Relaxed structures from a DFT study of the asymmetric 50.1° grain boundary (2 -3 0)/(-2 8 -7) (Σ39) in L12 Ni3Si

They can include metastable forms and reference structures, such as a clean host or a free molecule. Learned potentials proposed many of the starting structures, and made any amorphous part.

A form of the boundary (294 Ni and 98 Si atoms), relaxed in r2SCAN:
392
Lattice="10.3924 0 0.0026 -3.4641 12.4901 0.0035 5.0711 3.8446 31.8203" pbc="T T T"
Si 1.734 0 -0.002
Si 5.196 0 0
Ni 0.007 6.248 0.011
Ni 3.464 6.245 0
Ni 0.002 3.845 0.485
Ni 3.46 3.836 0.497
Ni 6.934 3.85 0.464
Ni -1.736 10.091 0.48
Ni 1.728 10.079 0.487
Ni 5.2 10.079 0.48
Ni 0.013 1.44 0.971
Ni 3.46 1.435 0.954
Ni 6.926 1.453 0.957
Si -1.729 7.681 0.956
Si 1.738 7.688 0.966
Si 5.181 7.686 0.955
Ni 1.738 5.281 1.449
Ni 5.182 5.273 1.434
Ni 3.467 11.537 1.41
Ni 6.927 11.53 1.436
Ni 8.667 5.29 1.45
Ni 0.002 11.524 1.464
Si 1.742 2.885 1.938
Si 5.193 2.883 1.918
Si 8.667 2.879 1.894
Ni -0.011 9.124 1.942
Ni 6.933 9.112 1.921
Ni 3.46 9.159 1.938
Ni 1.752 0.474 2.419
Ni 5.201 0.475 2.385
Ni 8.647 0.488 2.398
Ni 0.018 6.727 2.431
Ni 3.446 6.738 2.4
Ni 6.921 6.722 2.386
Si -1.719 10.563 2.843
Ni 0.032 4.329 2.892
Ni 6.916 4.3 2.856
Si 1.717 10.569 2.891
Si 5.194 10.578 2.877
Ni 3.442 4.371 2.964
Ni 3.491 1.943 3.321
Ni 6.913 1.904 3.372
Ni 10.394 1.92 3.371
Ni 8.673 8.144 3.383
Ni 1.745 8.199 3.361
Ni 5.146 8.17 3.359
Si 5.183 5.766 3.768
Si 8.688 5.767 3.829
Ni 3.439 11.932 3.786
Ni 6.927 12.034 3.822
Si 1.727 5.734 3.894
Ni 0.053 12.04 3.917
Ni 1.736 3.301 4.349
Ni 8.701 3.37 4.257
Ni 6.901 9.62 4.288
Ni 5.154 3.406 4.364
Ni -0.002 9.583 4.389
Ni 3.482 9.586 4.433
Ni 6.858 7.24 4.745
Si 1.719 0.978 4.782
Si 5.188 0.963 4.769
Si 8.737 0.979 4.794
Ni 3.362 7.109 4.839
Ni 0.103 7.204 4.882
Ni -1.756 11.008 5.134
Ni 6.966 4.839 5.213
Ni 0.066 4.809 5.335
Ni 5.278 11.148 5.299
Ni 1.666 10.928 5.401
Ni 3.24 4.677 5.603
Ni 3.488 2.18 5.736
Ni 6.979 2.456 5.714
Si 1.761 8.556 5.723
Si 8.654 8.627 5.704
Si 5.244 8.772 5.722
Ni 10.429 2.413 5.868
Ni 3.404 12.58 6.045
Ni 5.136 6.152 6.089
Ni 8.607 6.383 6.113
Ni 7.152 12.51 6.326
Si 8.603 3.71 6.523
Ni -0.473 12.429 6.477
Si 5.284 3.94 6.63
Ni 1.642 6.256 6.657
Ni 7.109 10.086 6.745
Ni 3.695 10.307 6.846
Ni 6.7 7.68 7.119
Ni 8.644 1.292 7.184
Si 1.399 3.99 7.175
Ni 3.689 7.832 7.188
Ni -0.72 10.155 7.17
Ni 5.464 1.775 7.313
Si 1.543 11.978 7.317
Ni -0.194 7.746 7.446
Ni 1.633 1.643 7.594
Ni 7.058 5.343 7.634
Ni 9.743 5.118 7.674
Ni 1.554 9.568 7.71
Si 5.553 11.56 7.688
Ni 3.414 3.256 7.811
Si 5.116 6.363 8.343
Ni 10.052 2.789 8.388
Si 8.145 8.755 8.415
Ni 3.484 12.403 8.401
Ni 7.604 3.192 8.534
Ni 5.537 9.453 8.483
Si 1.943 7.527 8.584
Ni 0.253 13.453 8.619
Ni 3.07 5.496 8.709
Si -1.305 11.851 8.724
Ni 5.36 4.081 8.927
Ni 6.979 12.888 8.98
Si 3.37 10.217 9.102
Ni 0.746 5.837 9.24
Ni 8.831 6.696 9.271
Ni 1.066 11.287 9.375
Si 8.332 1.274 9.585
Ni 1.588 3.57 9.624
Ni 6.54 7.476 9.583
Ni -0.548 9.53 9.593
Ni 5.957 1.826 9.725
Ni 4.02 8.042 9.69
Ni 7.524 10.518 9.848
Si 3.727 2.804 10.026
Si 9.32 4.377 9.981
Ni 5.261 11.411 10.093
Ni 7.123 5.127 10.203
Ni 1.72 9.08 10.186
Ni 4.777 5.869 10.517
Ni -1.516 13.738 10.46
Ni 3.004 12.128 10.672
Ni 10.112 2.217 10.818
Ni 2.331 6.754 10.832
Si 0.082 7.471 10.771
Ni 0.803 13.095 10.885
Ni 8.239 8.383 10.977
Ni 7.72 2.93 11.053
Si 5.899 9.13 11.065
Ni -0.93 11.452 11.182
Ni 5.415 3.639 11.354
Ni 3.72 9.91 11.362
Ni 3.038 4.498 11.453
Ni 11.075 5.075 11.475
Si 7.108 12.349 11.469
Ni 8.838 6.07 11.674
Si 1.362 10.841 11.68
Ni 4.853 13.16 11.836
Ni 6.559 6.874 11.926
Ni 4.251 7.651 12.104
Ni 10.11 9.313 12.219
Si 2.53 13.955 12.155
Si 11.754 3.009 12.301
Ni 3.556 2.286 12.366
Ni 7.758 10.204 12.445
Ni 2.027 8.545 12.455
Ni 9.373 3.834 12.552
Ni 5.464 10.953 12.632
Si 7.109 4.676 12.681
Ni 4.844 5.428 12.931
Ni 8.773 13.155 12.93
Ni 3.136 11.686 13
Si 2.544 6.247 13.11
Ni 10.665 7.011 13.066
Ni 0.704 12.515 13.178
Si 8.285 7.864 13.285
Ni 6.56 14.088 13.259
Ni 7.697 2.382 13.488
Ni 5.991 8.692 13.452
Ni 5.391 3.189 13.735
Si 3.702 9.462 13.752
Ni 3.122 4.075 13.921
Ni 11.198 4.79 13.908
Si 9.425 11.026 13.903
Ni 1.315 10.289 13.964
Ni 8.874 5.651 14.084
Ni 7.13 11.862 14.125
Ni 6.557 6.438 14.328
Si 4.858 12.667 14.317
Ni 4.245 7.215 14.503
Ni 2.538 13.454 14.519
Ni 11.828 2.518 14.648
Ni 9.972 8.769 14.638
Si 3.705 1.805 14.728
Ni 1.889 8.011 14.771
Si 9.457 3.354 14.885
Ni 7.708 9.619 14.895
Ni 7.144 4.172 15.085
Ni 5.411 10.426 15.085
Si 4.839 4.971 15.327
Ni 3.115 11.217 15.355
Ni 2.498 5.791 15.528
Si 10.594 6.545 15.506
Ni 8.933 12.813 15.481
Ni 0.839 12.082 15.553
Ni 8.296 7.38 15.719
Ni 6.593 13.635 15.684
Ni 7.736 1.928 15.909
Si 6.004 8.173 15.909
Ni 5.415 2.71 16.133
Ni 3.712 8.966 16.098
Ni 3.074 3.533 16.336
Ni 11.169 4.263 16.265
Si 1.414 9.801 16.311
Ni 9.509 10.555 16.29
Ni 8.892 5.129 16.463
Si 7.168 11.374 16.491
Ni 6.596 5.92 16.733
Ni 4.864 12.174 16.732
Ni 4.299 6.727 16.923
Si 2.551 12.992 16.933
Ni 10.118 8.335 17.047
Si 8.303 14.541 17.09
Ni 2.035 7.576 17.18
Ni 0.18 13.828 17.17
Ni 9.47 2.892 17.299
Ni 7.762 9.131 17.315
Si 7.149 3.679 17.5
Ni 5.451 9.908 17.49
Ni 4.877 4.484 17.693
Ni 3.134 10.695 17.734
Si 2.582 5.32 17.914
Ni 10.693 6.057 17.854
Ni 0.81 11.556 17.91
Ni 8.885 12.27 17.897
Si 8.305 6.884 18.066
Ni 6.617 13.156 18.082
Ni 4.311 13.964 18.329
Ni 6.017 7.654 18.366
Si 3.723 8.482 18.533
Ni 5.448 2.257 18.559
Ni 11.304 3.831 18.64
Si 9.463 10.099 18.707
Ni 8.872 4.66 18.818
Ni 1.342 9.335 18.751
Ni 3.234 3.191 18.888
Ni 7.164 10.918 18.886
Si 4.898 11.669 19.136
Ni 6.544 5.393 19.186
Ni 2.635 12.511 19.265
Ni 4.249 6.141 19.373
Ni 9.981 7.801 19.363
Si 0.254 13.337 19.517
Ni 8.451 14.06 19.451
Ni 1.898 7.032 19.599
Si 9.477 2.391 19.663
Ni 7.757 8.695 19.714
Ni 5.448 9.471 19.891
Ni 7.154 3.186 19.981
Si 10.646 5.504 20.138
Ni 3.169 10.276 20.143
Si 4.9 3.997 20.348
Ni 0.933 11.271 20.343
Ni 8.969 11.847 20.364
Ni 8.288 6.436 20.455
Ni 6.593 12.706 20.463
Ni 12.937 4.894 20.635
Si 6.109 7.216 20.752
Ni 3.768 7.963 20.84
Ni 4.288 13.416 20.765
Ni 11.205 3.251 20.933
Si 11.925 8.874 21.047
Ni 9.677 9.592 20.985
Ni 1.895 14.129 21
Ni 9.004 4.218 21.146
Ni 7.231 10.477 21.301
Ni 13.524 2.607 21.357
Ni 10.287 7.266 21.632
Ni 4.884 11.219 21.615
Ni 6.746 4.935 21.725
Si 2.688 11.969 21.837
Si 8.281 13.541 21.791
Ni 4.484 5.828 21.97
Ni 7.988 8.304 22.127
Ni 6.051 14.52 22.092
Ni 12.555 6.816 22.224
Ni 5.467 8.87 22.234
Ni 10.42 12.776 22.193
Si 3.676 15.071 22.233
Ni 10.941 5.059 22.443
Ni 3.177 9.649 22.547
Ni 11.261 10.509 22.578
Si 8.638 6.129 22.716
Ni 5.028 3.458 22.838
Ni 6.648 12.264 22.891
Si 13.312 4.495 23.094
Ni 8.938 10.85 23.108
Ni 11.755 2.892 23.199
Si 10.065 8.819 23.234
Ni 6.47 6.892 23.335
Ni 4.404 13.154 23.283
Ni 8.524 3.942 23.417
Si 3.863 7.591 23.403
Ni 1.955 13.556 23.43
Si 6.891 9.982 23.475
Ni 8.593 13.09 24.006
Si 6.455 4.786 24.13
Ni 10.454 6.777 24.107
Ni 2.265 11.228 24.144
Ni 4.949 11.003 24.184
Ni 10.375 14.703 24.224
Ni 12.201 8.599 24.372
Si 10.464 4.367 24.501
Ni 6.544 14.571 24.504
Ni 12.728 6.19 24.647
Ni 8.319 8.513 24.63
Si 10.609 12.356 24.642
Ni 3.363 15.053 24.634
Ni 5.308 8.666 24.698
Ni 8.312 6.039 24.972
Ni 4.898 6.26 25.072
Ni 10.365 10.09 25.161
Si 6.724 12.405 25.187
Ni 12.48 3.917 25.34
Si 3.405 12.636 25.294
Ni 4.855 3.835 25.491
Ni 3.4 9.962 25.705
Ni 6.871 10.193 25.729
Ni 8.604 3.766 25.773
Ni 1.578 13.932 25.95
Si 6.763 7.574 26.096
Si 3.354 7.719 26.114
Si 10.247 7.789 26.094
Ni 5.029 13.89 26.103
Ni 8.519 14.165 26.082
Ni 8.768 11.669 26.215
Ni 10.342 5.417 26.416
Ni 6.73 5.198 26.519
Ni 11.941 11.536 26.482
Ni 5.042 11.507 26.605
Ni 13.764 5.337 26.683
Ni 11.905 9.141 26.936
Ni 8.645 9.237 26.978
Si 3.271 15.367 27.024
Si 6.819 15.382 27.048
Si 10.289 15.367 27.036
Ni 5.149 9.106 27.073
Ni 8.525 6.76 27.385
Ni 12.01 6.762 27.428
Ni 5.106 6.725 27.529
Ni 6.854 12.94 27.454
Ni 10.272 13.045 27.469
Ni 3.306 12.975 27.56
Ni 11.955 4.306 27.901
Si 10.28 10.612 27.923
Ni 5.08 4.311 27.995
Ni 8.568 4.413 28.032
Si 3.319 10.579 27.989
Si 6.824 10.58 28.049
Ni 3.335 8.202 28.434
Ni 1.613 14.425 28.446
Ni 5.095 14.442 28.446
Ni 10.263 8.147 28.457
Ni 6.862 8.175 28.458
Ni 8.517 14.403 28.497
Si 6.813 5.768 28.941
Si 10.291 5.777 28.926
Ni 8.565 11.975 28.854
Ni 11.975 12.016 28.926
Si 13.727 5.783 28.975
Ni 5.092 12.045 28.961
Ni 5.086 9.624 29.431
Ni 8.562 9.608 29.418
Ni 11.989 9.619 29.387
Ni 3.36 15.858 29.42
Ni 6.806 15.87 29.433
Ni 10.256 15.872 29.399
Ni 5.075 7.234 29.897
Ni 8.547 7.187 29.879
Ni 12.018 7.222 29.876
Si 3.341 13.466 29.924
Si 6.815 13.463 29.9
Si 10.265 13.46 29.88
Ni 5.08 4.816 30.382
Ni 8.541 4.808 30.408
Ni 12.005 4.822 30.354
Ni 3.34 11.056 30.368
Ni 6.825 11.073 30.384
Ni 10.269 11.065 30.368
Ni 11.995 14.906 30.847
Si 6.826 8.66 30.862
Si 10.27 8.657 30.851
Si 13.737 8.664 30.861
Ni 5.081 14.892 30.861
Ni 8.547 14.91 30.864
Ni 6.807 6.267 31.337
Ni 10.279 6.267 31.331
Ni 13.744 6.255 31.337
Ni 8.547 12.51 31.32
Ni 12.005 12.5 31.333
Ni 5.074 12.496 31.354
Si 13.738 3.856 31.817
Ni 12.001 10.098 31.806

A form of the boundary (303 Ni and 101 Si atoms), relaxed in r2SCAN:
404
Lattice="10.3924 0 -0.0092 -3.4641 12.4901 -0.0027 4.2442 -1.5506 32.8334" pbc="T T T"
Ni 0 0 0
Ni 6.932 0.042 0.037
Si -1.732 6.245 0
Si 1.694 6.23 -0.001
Si 5.206 6.245 0.004
Ni 3.462 10.117 0.435
Ni 6.932 10.088 0.448
Ni 1.733 3.843 0.488
Ni 5.196 3.844 0.495
Ni 8.657 3.838 0.493
Ni 0.005 10.068 0.536
Ni -0.001 7.647 0.903
Ni 6.927 7.673 0.945
Si 1.728 1.438 0.968
Si 5.194 1.434 0.973
Si 8.666 1.436 0.991
Ni 3.463 7.717 0.988
Ni 3.467 5.307 1.4
Ni -1.73 11.535 1.43
Ni 5.2 11.531 1.445
Ni 1.736 11.551 1.443
Ni 6.922 5.239 1.539
Ni -0.008 5.274 1.452
Ni 6.926 2.791 1.861
Si -1.735 9.136 1.91
Si 1.744 9.13 1.883
Si 5.196 9.131 1.884
Ni 0.005 2.885 1.96
Ni 3.463 2.907 1.952
Ni 3.452 0.493 2.384
Ni 10.387 0.483 2.435
Ni 1.728 6.708 2.403
Ni 5.211 6.73 2.395
Ni 8.637 6.729 2.38
Ni 6.955 0.442 2.5
Ni 3.453 10.52 2.835
Ni 6.945 10.561 2.84
Si 1.729 4.315 2.863
Si 5.157 4.327 2.9
Si 8.669 4.306 2.875
Ni 0.018 10.609 2.917
Ni 0.011 8.192 3.279
Ni 1.744 1.904 3.383
Ni 5.173 1.886 3.393
Ni 8.679 1.947 3.436
Ni 3.452 8.125 3.426
Ni 6.933 8.189 3.361
Ni 3.514 5.71 3.794
Ni -0.075 5.786 3.837
Si -1.729 11.99 3.826
Si 1.714 12.034 3.845
Si 5.233 12.063 3.888
Ni 6.908 5.852 4
Ni 6.847 3.456 4.14
Ni -1.718 9.603 4.319
Ni 1.757 9.577 4.301
Ni 5.204 9.617 4.252
Ni 0.069 3.331 4.403
Ni 3.477 3.339 4.372
Si 5.2 7.259 4.713
Si 8.679 7.25 4.697
Si 1.658 7.207 4.752
Ni 3.39 0.879 4.855
Ni 10.463 0.959 4.92
Ni 6.936 1.111 4.898
Ni 8.655 4.664 5.218
Ni 1.679 4.888 5.16
Ni 6.956 11.079 5.203
Ni 3.48 11.18 5.178
Ni -0.018 10.963 5.338
Ni 5.158 4.917 5.539
Ni 0.002 8.517 5.712
Si 1.758 2.223 5.81
Ni 7.011 8.725 5.839
Si 4.923 2.349 5.918
Si 8.811 2.426 5.865
Ni 3.566 8.793 5.909
Ni 3.311 6.432 6.057
Ni 5.147 -0.038 6.232
Ni -0.152 6.13 6.326
Ni 8.771 0.103 6.421
Ni 6.803 3.393 6.429
Si 5.181 10.303 6.415
Ni 1.756 -0.258 6.45
Si 1.739 10.159 6.508
Ni 7.779 6.491 6.621
Ni 3.087 3.831 6.696
Ni 0.395 3.692 6.938
Ni 5.435 7.199 6.931
Si -1.299 9.874 6.942
Ni 6.781 1.208 7.257
Ni 1.701 7.959 7.337
Ni 3.438 1.328 7.39
Si 1.744 5.645 7.473
Ni 8.598 4.387 7.597
Ni 7.054 10.536 7.602
Si 6.266 5.127 7.739
Ni 3.507 11.34 7.67
Ni 1.005 1.482 7.963
Ni -0.899 7.737 7.959
Ni 0.263 11.358 7.981
Ni 9.093 2.032 8.092
Ni 4.057 5.666 8.128
Ni 4.763 3.363 8.241
Si 7.226 8.276 8.216
Ni 4.932 9.173 8.307
Si 2.653 9.627 8.747
Ni 7.009 2.935 8.783
Ni -0.07 5.461 8.826
Si -1.936 11.877 8.806
Ni 9.592 -0.156 8.982
Ni 2.385 4.22 9.013
Ni 7.923 6.145 9.077
Si 7.362 0.604 9.294
Ni 5.117 1.291 9.326
Ni 5.619 7.019 9.336
Ni 3.257 7.605 9.342
Ni -1.382 9.676 9.361
Si 2.727 2.06 9.468
Ni 0.818 8.538 9.586
Ni 0.348 3.112 9.655
Si 8.605 3.967 9.911
Ni 6.638 10.086 9.91
Ni 6.059 4.722 10.031
Ni 4.371 10.89 9.989
Ni 2.038 11.513 9.978
Ni 3.264 -0.081 10.223
Ni 11.307 0.874 10.449
Si 3.843 5.475 10.365
Ni 1.588 6.238 10.36
Si 9.635 7.073 10.448
Ni 8.957 1.663 10.579
Ni 7.433 7.927 10.628
Ni 4.281 3.218 10.763
Si 4.986 8.677 10.837
Ni 6.591 2.455 10.997
Ni 2.681 9.395 11.021
Si 0.365 10.258 11.113
Ni 8.407 11.099 11.249
Ni 2.019 3.996 11.301
Ni 10.183 4.894 11.276
Si 6.123 11.884 11.406
Ni 7.873 5.635 11.463
Ni 7.243 0.172 11.581
Si 4.962 0.934 11.704
Ni 5.624 6.472 11.682
Ni 3.301 7.211 11.811
Ni 2.689 1.742 11.89
Ni 0.972 7.98 11.967
Ni 9.112 8.883 11.992
Si 10.734 2.575 12.078
Ni 8.472 3.385 12.262
Ni 6.759 9.602 12.288
Si 6.157 4.212 12.441
Ni 4.428 10.438 12.397
Ni 2.089 11.219 12.514
Ni 3.875 4.949 12.614
Ni 3.248 -0.482 12.694
Si 1.546 5.789 12.76
Ni 11.339 0.347 12.877
Ni 9.593 6.615 12.898
Ni 9.041 1.115 12.998
Si 7.325 7.416 13.068
Ni 4.996 8.207 13.249
Ni 6.776 1.897 13.292
Ni 4.475 2.698 13.254
Si 2.687 8.983 13.407
Ni 0.393 9.783 13.523
Ni 2.163 3.481 13.616
Ni 10.229 4.358 13.667
Si 8.456 10.596 13.675
Ni 6.153 11.388 13.845
Ni 7.892 5.144 13.864
Si 7.299 -0.314 14.011
Ni 5.58 5.96 14.048
Ni 4.989 0.481 14.142
Ni 3.262 6.738 14.193
Si 2.678 1.278 14.318
Ni 0.937 7.539 14.369
Ni 10.744 2.099 14.483
Ni 9.023 8.389 14.454
Si 8.458 2.902 14.653
Ni 6.714 9.16 14.704
Ni 6.131 3.698 14.803
Ni 4.41 9.969 14.803
Si 3.842 4.491 14.996
Ni 2.105 10.752 14.97
Ni -0.208 11.543 15.119
Ni 1.54 5.292 15.153
Ni 11.336 -0.135 15.295
Si 9.618 6.107 15.293
Ni 9.013 0.661 15.438
Ni 7.319 6.917 15.466
Si 5.004 7.711 15.633
Ni 6.689 1.454 15.655
Ni 4.377 2.263 15.711
Ni 2.688 8.51 15.785
Si 0.385 9.317 15.94
Ni 2.067 3.038 15.987
Ni 10.168 3.869 16.072
Ni 8.458 10.121 16.102
Ni 7.867 4.657 16.251
Si 6.156 10.918 16.268
Ni 5.572 5.462 16.418
Ni 3.84 11.707 16.416
Si 4.987 0.006 16.569
Ni 3.277 6.268 16.585
Ni 2.685 0.803 16.734
Ni 0.975 7.055 16.765
Ni 9.077 7.886 16.849
Si 10.759 1.607 16.896
Ni 8.455 2.414 17.052
Ni 6.767 8.661 17.126
Si 6.14 3.213 17.203
Ni 4.454 9.47 17.182
Ni 3.825 4.007 17.37
Ni 2.131 10.263 17.399
Si 1.526 4.817 17.543
Ni -0.192 11.059 17.542
Ni 11.352 -0.619 17.718
Ni 9.603 5.633 17.683
Si 7.302 6.433 17.841
Ni 9.038 0.172 17.867
Ni 6.734 0.956 18.033
Ni 5.012 7.226 18.033
Ni 4.43 1.764 18.133
Si 2.686 8.022 18.183
Ni 2.121 2.536 18.383
Ni 0.4 8.825 18.354
Ni 10.206 3.385 18.468
Si 8.465 9.646 18.519
Ni 7.882 4.186 18.644
Ni 6.154 10.444 18.695
Ni 5.563 4.965 18.789
Si 3.844 11.238 18.826
Ni 4.991 -0.463 18.992
Ni 3.251 5.78 18.973
Si 2.688 0.328 19.162
Ni 0.915 6.566 19.169
Ni 8.981 7.443 19.22
Ni 10.75 1.141 19.313
Si 8.457 1.941 19.429
Ni 4.367 9.027 19.544
Ni 6.147 2.717 19.587
Ni 6.669 8.227 19.582
Si 3.819 3.508 19.769
Ni 2.103 9.809 19.838
Ni 1.55 4.309 19.938
Ni -0.196 10.578 19.96
Si 9.598 5.135 20.077
Ni 7.896 11.406 20.143
Ni 7.269 5.976 20.222
Ni 9.054 -0.294 20.323
Ni 6.715 0.487 20.439
Si 4.986 6.712 20.395
Ni 4.385 1.322 20.548
Ni 2.671 7.54 20.575
Ni 2.032 2.041 20.844
Si 0.409 8.35 20.758
Ni 10.172 2.944 20.869
Ni 8.455 9.182 20.946
Ni 7.843 3.713 21.025
Si 6.182 9.99 21.132
Ni 5.52 4.453 21.155
Ni 3.9 10.752 21.255
Si 5.021 -0.96 21.43
Ni 3.271 5.289 21.373
Ni 9.124 6.928 21.536
Ni 2.736 -0.175 21.588
Ni 0.96 6.03 21.56
Si 10.779 0.666 21.723
Ni 8.463 1.529 21.816
Ni 4.553 8.469 21.839
Si 6.158 2.248 21.999
Ni 6.862 7.706 22.073
Ni 3.71 2.997 22.208
Ni 2.186 9.262 22.258
Si 11.901 3.851 22.38
Ni -0.164 10.05 22.388
Ni 9.556 4.686 22.477
Si 7.3 5.449 22.471
Ni 7.88 11.005 22.614
Ni 6.773 0.035 22.847
Ni 5.085 6.202 22.806
Ni 9.105 -0.588 22.858
Ni 4.505 0.839 22.927
Si 2.539 6.958 22.926
Ni 10.795 7.813 23.181
Ni 10.326 2.387 23.25
Si 8.416 8.865 23.369
Ni 12.525 1.248 23.476
Ni 7.887 3.319 23.494
Ni 5.525 3.905 23.5
Ni 6.027 9.633 23.51
Si 3.782 10.32 23.542
Ni 3.221 4.779 23.759
Ni 8.758 6.704 23.824
Ni 1.551 11.08 23.855
Si 13.079 -0.952 24.03
Ni 11.214 5.464 24.011
Si 8.49 1.298 24.089
Ni 4.135 7.989 24.054
Ni 6.211 1.751 24.529
Si 3.918 2.648 24.621
Ni 6.38 7.561 24.595
Ni 7.086 5.258 24.709
Ni 2.051 8.893 24.745
Ni 10.88 -0.433 24.855
Ni 12.042 3.188 24.878
Ni 10.139 9.443 24.874
Si 4.877 5.798 25.097
Ni 7.637 -0.415 25.167
Ni 4.089 0.389 25.234
Ni 2.545 6.537 25.239
Si 9.399 5.28 25.364
Ni 7.705 9.597 25.447
Ni 9.443 2.965 25.5
Ni 4.363 9.716 25.58
Si 12.443 1.05 25.894
Ni 5.709 3.726 25.905
Ni 10.749 7.233 25.898
Ni 8.057 7.094 26.141
Ni 3.364 4.433 26.215
Si 9.405 0.766 26.329
Si 5.962 0.621 26.421
Ni 4.341 7.531 26.407
Ni 2.372 10.821 26.415
Ni 9.388 11.182 26.386
Ni 11.296 4.794 26.511
Ni 5.996 10.963 26.605
Ni 7.832 4.492 26.779
Ni 7.578 2.131 26.928
Si 6.221 8.575 26.918
Ni 4.132 2.2 26.998
Si 2.332 8.499 26.972
Si 9.386 8.701 27.026
Ni 11.141 2.407 27.124
Ni 5.985 6.007 27.298
Ni 11.161 -0.038 27.498
Ni 4.187 -0.155 27.633
Ni 2.488 6.26 27.619
Ni 7.664 -0.256 27.659
Ni 9.465 6.036 27.677
Ni 4.207 9.814 27.939
Ni 0.681 9.965 27.916
Ni 7.753 10.045 27.981
Si 2.465 3.674 28.139
Si 5.944 3.665 28.124
Si 9.486 3.717 28.085
Ni 11.074 7.594 28.434
Ni 9.386 1.347 28.535
Ni 12.861 1.321 28.517
Ni 7.666 7.585 28.464
Ni 5.939 1.307 28.584
Ni 4.297 7.468 28.696
Ni 4.235 5.073 28.836
Si 5.911 -1.139 28.948
Si 9.43 -1.11 28.991
Si 12.873 -1.065 29.01
Ni 11.219 5.139 28.999
Ni 7.63 5.214 29.042
Ni 7.691 2.799 29.411
Ni 2.465 8.977 29.4
Ni 5.97 9.039 29.444
Ni 4.21 2.735 29.475
Ni 9.4 9.02 29.454
Ni 11.133 2.732 29.558
Ni 11.126 0.315 29.919
Si 5.986 6.597 29.936
Ni 4.198 0.363 29.997
Ni 7.691 0.404 30.001
Si 2.475 6.618 29.961
Si 9.415 6.61 29.974
Ni 4.189 10.482 30.337
Ni 5.933 4.194 30.442
Ni 9.416 4.216 30.434
Ni 0.757 10.441 30.402
Ni 2.507 4.196 30.457
Ni 7.691 10.431 30.453
Si 12.879 1.788 30.927
Ni 7.68 8.017 30.884
Ni 11.139 8.039 30.876
Si 5.948 1.794 30.953
Si 9.399 1.794 30.953
Ni 4.217 8.134 30.975
Ni 4.222 5.685 31.297
Ni 5.943 -0.606 31.391
Ni 9.407 -0.627 31.394
Ni 12.874 -0.61 31.407
Ni 7.676 5.617 31.436
Ni 11.152 5.651 31.385
Ni 7.68 3.207 31.849
Si 2.478 9.488 31.846
Ni 4.216 3.251 31.891
Ni 11.144 3.277 31.933
Si 5.95 9.49 31.864
Si 9.415 9.487 31.869
Ni 11.139 0.856 32.3
Ni 2.487 7.087 32.343
Ni 5.947 7.081 32.341
Ni 9.411 7.081 32.349
Ni 4.211 0.836 32.388
Ni 7.682 0.808 32.401
Ni 4.211 10.883 32.8
